Relaxed structures: Pnma ZrGe(110) on P4/mmm FePt(001)

1 cell of ZrGe(110) on 6 of FePt(001), with [001] along [100]; the film is strained by +1.2% and +1.0% in the plane and −0.3% along its normal. The learned potential PET-MAD placed the film on the substrate, for up to three pairs of terminations. DFT then relaxed up to 6 Å on each side of the interface, with the rest of the substrate held and the rest of the film rigid, and the same atoms of each slab alone.

The interface (24 Fe, 14 Ge, 24 Pt and 14 Zr atoms), relaxed in r2SCAN+rVV10:
76
Lattice="5.4544 0 0 0 8.1816 0 0 0 40.32" pbc="T T F"
Pt 1.364 1.364 7.214
Pt 4.091 1.364 7.214
Pt 1.364 4.091 7.214
Pt 4.091 4.091 7.214
Pt 1.364 6.818 7.214
Pt 4.091 6.818 7.214
Fe 0 0 9.069
Fe 2.727 0 9.069
Fe 0 2.727 9.069
Fe 2.727 2.727 9.069
Fe 0 5.454 9.069
Fe 2.727 5.454 9.069
Pt 1.364 1.364 10.923
Pt 4.091 1.364 10.923
Pt 1.364 4.091 10.923
Pt 4.091 4.091 10.923
Pt 1.364 6.818 10.923
Pt 4.091 6.818 10.923
Fe 0 0 12.778
Fe 2.727 0 12.778
Fe 0 2.727 12.778
Fe 2.727 2.727 12.778
Fe 0 5.454 12.778
Fe 2.727 5.454 12.778
Pt 1.364 1.364 14.632
Pt 4.091 1.364 14.632
Pt 1.364 4.091 14.632
Pt 4.091 4.091 14.632
Pt 1.364 6.818 14.632
Pt 4.091 6.818 14.632
Fe 0.006 5.478 16.433
Fe 2.722 5.479 16.438
Fe 2.734 0.044 16.506
Fe 5.449 0.046 16.508
Fe 0.004 2.648 16.501
Fe 2.726 2.655 16.502
Pt 4.092 4.101 18.208
Pt 1.359 4.123 18.26
Pt 1.357 6.8 18.294
Pt 4.083 6.786 18.322
Pt 1.39 1.351 18.417
Pt 4.122 1.329 18.512
Fe 2.761 2.909 20.032
Fe 0.032 2.908 20.072
Fe 2.613 5.459 20.246
Fe 0.066 7.99 20.188
Fe 2.761 7.962 20.174
Fe 5.325 5.506 20.256
Ge 1.523 1.395 21.524
Ge 3.962 4.04 21.921
Zr 4.28 1.348 22.009
Zr 1.163 4.041 22.337
Ge 0.847 6.891 22.447
Zr 3.476 6.284 23.343
Zr 1.876 1.076 24.185
Ge 4.547 0.351 24.48
Ge 1.897 3.811 24.818
Zr 4.638 3.05 25.131
Zr 0.656 6.241 25.52
Ge 3.497 5.424 26.052
Ge 0.645 0.691 26.526
Zr 3.286 8.062 26.892
Zr 1.844 3.091 27.392
Ge 4.443 2.232 27.826
Ge 1.698 5.743 28.133
Zr 4.563 4.888 28.617
Zr 0.527 8.081 29.099
Ge 3.325 7.268 29.487
Ge 0.672 2.578 29.837
Zr 3.262 1.748 30.283
Zr 1.905 4.893 30.7
Ge 4.571 4.061 31.418
Zr 4.583 6.797 31.79
Ge 1.793 7.395 31.834
Zr 0.458 1.563 32.317
Ge 3.21 0.929 32.974

The strained slab of Pnma ZrGe(110) alone (14 Ge and 14 Zr atoms), relaxed in r2SCAN+rVV10:
28
Lattice="5.4544 0 0 0 8.1816 0 0 0 25.6" pbc="T T F"
Ge 1.878 1.876 6.981
Zr 4.663 1.204 7.611
Ge 3.347 3.571 8.097
Zr 0.538 4.187 8.126
Ge 0.579 6.907 8.501
Zr 3.239 6.081 9.224
Zr 1.863 1.063 9.646
Ge 4.463 0.223 10.089
Ge 1.795 3.731 10.43
Zr 4.593 2.915 10.835
Zr 0.539 6.106 11.307
Ge 3.396 5.257 11.812
Ge 0.65 0.58 12.109
Zr 3.262 7.931 12.545
Zr 1.82 2.96 13.045
Ge 4.419 2.101 13.479
Ge 1.674 5.612 13.786
Zr 4.538 4.756 14.27
Zr 0.503 7.95 14.752
Ge 3.301 7.136 15.14
Ge 0.647 2.447 15.489
Zr 3.238 1.616 15.936
Zr 1.881 4.762 16.353
Ge 4.546 3.929 17.07
Zr 4.558 6.665 17.443
Ge 1.769 7.264 17.487
Zr 0.434 1.432 17.97
Ge 3.185 0.798 18.627

The interface (24 Fe, 14 Ge, 24 Pt and 14 Zr atoms), relaxed in r2SCAN+rVV10:
76
Lattice="5.4544 0 0 0 8.1816 0 0 0 38.4" pbc="T T F"
Pt 1.364 1.364 6.545
Pt 4.091 1.364 6.545
Pt 1.364 4.091 6.545
Pt 4.091 4.091 6.545
Pt 1.364 6.818 6.545
Pt 4.091 6.818 6.545
Fe 0 0 8.399
Fe 2.727 0 8.399
Fe 0 2.727 8.399
Fe 2.727 2.727 8.399
Fe 0 5.454 8.399
Fe 2.727 5.454 8.399
Pt 1.364 1.364 10.254
Pt 4.091 1.364 10.254
Pt 1.364 4.091 10.254
Pt 4.091 4.091 10.254
Pt 1.364 6.818 10.254
Pt 4.091 6.818 10.254
Fe 0 0 12.109
Fe 2.727 0 12.109
Fe 0 2.727 12.109
Fe 2.727 2.727 12.109
Fe 0 5.454 12.109
Fe 2.727 5.454 12.109
Pt 1.364 1.364 13.963
Pt 4.091 1.364 13.963
Pt 1.364 4.091 13.963
Pt 4.091 4.091 13.963
Pt 1.364 6.818 13.963
Pt 4.091 6.818 13.963
Fe 2.735 0.026 15.76
Fe 5.445 0.029 15.758
Fe 2.741 2.781 15.839
Fe 5.441 2.787 15.846
Fe 2.743 5.368 15.828
Fe 5.438 5.369 15.832
Pt 1.358 6.848 17.516
Pt 1.366 1.344 17.6
Pt 4.087 6.834 17.573
Pt 4.087 1.339 17.66
Pt 1.365 4.085 17.73
Pt 4.084 4.093 17.905
Fe 0.109 5.65 19.413
Fe 2.629 5.713 19.411
Fe 0.034 2.514 19.478
Fe 2.685 2.517 19.471
Fe 0.071 8.165 19.52
Fe 2.645 0.019 19.613
Ge 1.364 3.835 21.061
Zr 4.062 4.284 21.111
Ge 4.184 7.037 21.304
Zr 1.373 6.437 21.954
Zr 5.414 1.354 22.226
Ge 2.642 0.635 22.657
Ge 5.405 3.973 23.343
Zr 2.717 3.203 23.691
Zr 4.128 6.398 24.089
Ge 1.53 5.588 24.57
Ge 4.236 0.87 24.836
Zr 1.418 0.051 25.302
Zr 5.447 3.199 25.877
Ge 2.585 2.399 26.272
Ge 5.317 5.897 26.603
Zr 2.712 5.073 27.009
Zr 4.129 0.037 27.549
Ge 1.503 7.402 27.98
Ge 4.265 2.704 28.242
Zr 1.39 1.861 28.72
Zr 5.431 5.061 29.232
Ge 2.606 4.225 29.596
Ge 5.35 7.672 30.203
Zr 2.703 6.878 30.392
Zr 4.08 1.871 30.795
Ge 1.483 1.041 31.502
Zr 1.228 3.681 31.806
Ge 3.958 4.538 31.766

The strained slab of Pnma ZrGe(110) alone (14 Ge and 14 Zr atoms), relaxed in r2SCAN+rVV10:
28
Lattice="5.4544 0 0 0 8.1816 0 0 0 24" pbc="T T F"
Ge 1.267 3.728 6.64
Zr 4.004 4.591 6.608
Ge 4.257 7.216 6.943
Zr 1.375 6.381 7.621
Zr 0.003 1.404 8.037
Ge 2.654 0.606 8.221
Ge 5.388 4.048 8.817
Zr 2.751 3.22 9.184
Zr 4.132 6.418 9.703
Ge 1.523 5.583 10.174
Ge 4.236 0.878 10.455
Zr 1.426 0.072 10.897
Zr 5.453 3.232 11.404
Ge 2.609 2.414 11.84
Ge 5.341 5.911 12.171
Zr 2.736 5.088 12.577
Zr 4.152 0.052 13.117
Ge 1.527 7.417 13.548
Ge 4.289 2.719 13.811
Zr 1.414 1.875 14.288
Zr 0 5.075 14.8
Ge 2.63 4.24 15.164
Ge 5.374 7.687 15.771
Zr 2.726 6.893 15.961
Zr 4.104 1.886 16.363
Ge 1.507 1.056 17.07
Ge 3.982 4.553 17.335
Zr 1.252 3.696 17.375

The interface (24 Fe, 14 Ge, 24 Pt and 14 Zr atoms), relaxed in r2SCAN+rVV10:
76
Lattice="5.4544 0 0 0 8.1816 0 0 0 40.32" pbc="T T F"
Fe 0 0 7.427
Fe 2.727 0 7.427
Fe 0 2.727 7.427
Fe 2.727 2.727 7.427
Fe 0 5.454 7.427
Fe 2.727 5.454 7.427
Pt 1.364 1.364 9.281
Pt 4.091 1.364 9.281
Pt 1.364 4.091 9.281
Pt 4.091 4.091 9.281
Pt 1.364 6.818 9.281
Pt 4.091 6.818 9.281
Fe 0 0 11.136
Fe 2.727 0 11.136
Fe 0 2.727 11.136
Fe 2.727 2.727 11.136
Fe 0 5.454 11.136
Fe 2.727 5.454 11.136
Pt 1.364 1.364 12.99
Pt 4.091 1.364 12.99
Pt 1.364 4.091 12.99
Pt 4.091 4.091 12.99
Pt 1.364 6.818 12.99
Pt 4.091 6.818 12.99
Fe 0 0 14.845
Fe 2.727 0 14.845
Fe 0 2.727 14.845
Fe 2.727 2.727 14.845
Fe 0 5.454 14.845
Fe 2.727 5.454 14.845
Pt 1.366 1.35 16.702
Pt 4.091 1.352 16.709
Pt 1.361 4.101 16.722
Pt 4.091 4.102 16.728
Pt 1.358 6.817 16.661
Pt 4.094 6.822 16.67
Fe 0.021 2.688 18.497
Fe 2.716 2.702 18.492
Fe 2.721 5.607 18.523
Fe 2.704 8.061 18.549
Fe 5.442 5.578 18.573
Fe 0.037 8.076 18.571
Pt 4.111 1.336 20.203
Pt 1.375 4.11 20.219
Pt 4.038 4.14 20.24
Pt 1.365 1.266 20.4
Pt 1.406 6.801 20.608
Pt 4.069 6.863 20.571
Zr 5.435 2.86 22.11
Ge 2.781 2.224 22.193
Ge 0.005 5.631 22.297
Zr 2.698 4.988 22.781
Zr 1.317 8.092 23.212
Ge 4.001 7.379 23.628
Ge 1.285 2.53 24.343
Zr 4.076 1.753 24.683
Zr 0.044 4.97 25.03
Ge 2.901 4.176 25.488
Ge 0.132 7.607 25.824
Zr 2.774 6.791 26.262
Zr 1.363 1.752 26.857
Ge 3.949 0.953 27.242
Ge 1.227 4.45 27.572
Zr 4.076 3.626 27.979
Zr 0.038 6.772 28.519
Ge 2.867 5.956 28.949
Ge 0.175 1.258 29.212
Zr 2.754 0.414 29.689
Zr 1.34 3.614 30.202
Ge 3.97 2.779 30.565
Ge 1.26 6.226 31.172
Zr 4.066 5.431 31.362
Zr 5.444 0.424 31.765
Ge 2.847 7.776 32.471
Ge 5.322 3.091 32.736
Zr 2.592 2.235 32.776
